Relaxed surfaces of GeMnO4 (I41md)

Miller indices refer to the conventional cell with roughly a = 6.2 Å, c = 5.7 Å. A slab's termination, or an adsorbate's site, needn't be the most stable one. Unless it was free, the lattice is the bulk crystal's, which may come from another functional.

A (100) slab (8 Ge, 8 Mn and 32 O atoms), relaxed in r2SCAN+rVV10:
48
Lattice="5.7612 0 0 0 6.2013 0 0 0 25.9952" pbc="T T F"
O 1.458 0 7.122
O 4.301 0 7.106
Mn 2.891 0 8.197
Ge 5.753 0 8.207
O 0.023 1.944 8.208
O 2.866 1.939 8.205
O 0.023 4.257 8.208
O 2.866 4.262 8.205
Mn 4.32 3.101 8.449
Ge 1.445 3.101 8.502
O 1.409 0 9.533
O 4.36 0 9.514
O 4.317 3.101 10.239
O 1.45 3.101 10.29
Ge 4.313 0 11.348
Mn 1.432 0 11.355
O 2.884 1.217 11.419
O 2.884 4.985 11.419
O 5.758 1.212 11.452
Ge 2.87 3.101 11.521
Mn 5.76 3.101 11.512
O 5.758 4.989 11.452
O 1.431 3.101 12.696
O 4.325 3.101 12.658
O 1.445 0 13.337
O 4.312 0 13.299
Mn 2.879 0 14.483
Ge 5.75 0 14.474
O 2.877 1.889 14.543
O 2.877 4.313 14.543
O 0.003 1.884 14.576
Ge 1.433 3.101 14.647
Mn 4.313 3.101 14.64
O 0.003 4.317 14.576
O 4.331 0 15.705
O 1.437 0 15.756
O 1.479 3.101 16.481
O 4.289 3.101 16.462
Mn 1.439 0 17.546
Ge 4.325 0 17.494
O 2.904 1.156 17.787
O 5.746 1.162 17.79
Mn 0.01 3.101 17.798
Ge 2.872 3.101 17.788
O 2.904 5.045 17.787
O 5.746 5.039 17.79
O 1.42 3.101 18.889
O 4.338 3.101 18.874

A (110) slab (6 Ge, 6 Mn and 24 O atoms), relaxed in r2SCAN+rVV10:
36
Lattice="5.2465 0 0 -2.0833 4.8151 0 0 0 26.9488" pbc="T T F"
O 3.995 0.834 7.08
O 0.303 3.238 7.084
Mn -0.965 2.347 8.003
Ge 0.633 4.759 8.043
O 2.584 1.697 8.749
O -1.032 4.165 8.76
O 0.035 1.699 9.372
O 1.653 4.078 9.378
Ge 1.625 2.385 10.183
Mn -2.044 4.796 10.176
O 1.539 0.711 11.013
O 3.145 3.107 10.997
O 0.512 3.109 11.542
O 4.161 0.712 11.556
Ge -1.002 2.39 12.379
Mn 0.573 4.799 12.381
O 2.712 1.671 13.211
O -0.952 4.062 13.211
O 0.09 1.654 13.738
O 1.671 4.079 13.738
Mn 1.614 2.391 14.567
Ge -2.044 4.798 14.57
O 1.554 0.702 15.407
O 3.12 3.119 15.393
O 0.497 3.118 15.936
O 4.187 0.7 15.951
Mn -1.002 2.388 16.773
Ge 0.583 4.793 16.766
O 2.695 1.67 17.57
O -1.007 4.107 17.577
O 0.009 1.757 18.189
O 1.542 4.104 18.2
Ge 1.674 2.351 18.905
Mn -2.006 4.754 18.946
O 1.345 0.83 19.865
O 2.953 3.241 19.868

A (100) slab (12 Ge, 12 Mn and 48 O atoms), relaxed in r2SCAN+rVV10 with the first 24 atoms held:
72
Lattice="5.7612 0 0 0 6.2013 0 0 0 32.1965" pbc="T T F"
O 1.44 0 13.343
O 4.324 0 13.341
Mn 2.88 0 14.548
Ge 5.755 0 14.548
O 0.003 1.894 14.548
O 2.881 1.896 14.548
Ge 1.434 3.101 14.548
Mn 4.32 3.101 14.548
O 0.003 4.307 14.548
O 2.881 4.305 14.548
O 1.44 0 15.753
O 4.324 0 15.755
O 1.444 3.101 16.442
O 4.321 3.101 16.444
Mn 1.439 0 17.649
Ge 4.315 0 17.649
O 0 1.205 17.649
O 2.884 1.207 17.649
Ge 2.874 3.101 17.649
Mn 5.76 3.101 17.649
O 0 4.997 17.649
O 2.884 4.995 17.649
O 1.444 3.101 18.855
O 4.321 3.101 18.853
O 1.461 0 7.142
O 4.308 0 7.133
Mn 2.895 0 8.22
Ge 5.759 0 8.239
O 0.026 1.945 8.203
O 2.869 1.939 8.202
O 0.026 4.256 8.203
O 2.869 4.262 8.202
Mn 4.323 3.101 8.436
Ge 1.447 3.101 8.483
O 4.364 0 9.545
O 1.413 0 9.553
O 4.323 3.101 10.23
O 1.452 3.101 10.274
Mn 1.436 0 11.393
Ge 4.319 0 11.398
O 2.89 1.221 11.433
O 2.89 4.98 11.433
O 0.002 1.217 11.46
Mn 0.004 3.101 11.487
Ge 2.876 3.101 11.487
O 0.002 4.984 11.46
O 4.325 3.101 12.644
O 1.441 3.101 12.663
O 4.322 0 19.533
O 1.445 0 19.553
Mn 2.884 0 20.71
Ge 5.756 0 20.709
O 2.883 1.883 20.736
O 2.883 4.318 20.736
O 0.009 1.88 20.763
Ge 1.438 3.101 20.799
Mn 4.317 3.101 20.804
O 0.009 4.322 20.763
O 4.333 0 21.923
O 1.443 0 21.967
O 4.294 3.101 22.643
O 1.483 3.101 22.651
Ge 4.328 0 23.713
Mn 1.443 0 23.76
O 2.907 1.156 23.993
O 5.75 1.162 23.995
Mn 0.014 3.101 23.976
Ge 2.878 3.101 23.958
O 2.907 5.046 23.993
O 5.75 5.04 23.995
O 1.427 3.101 25.064
O 4.342 3.101 25.055
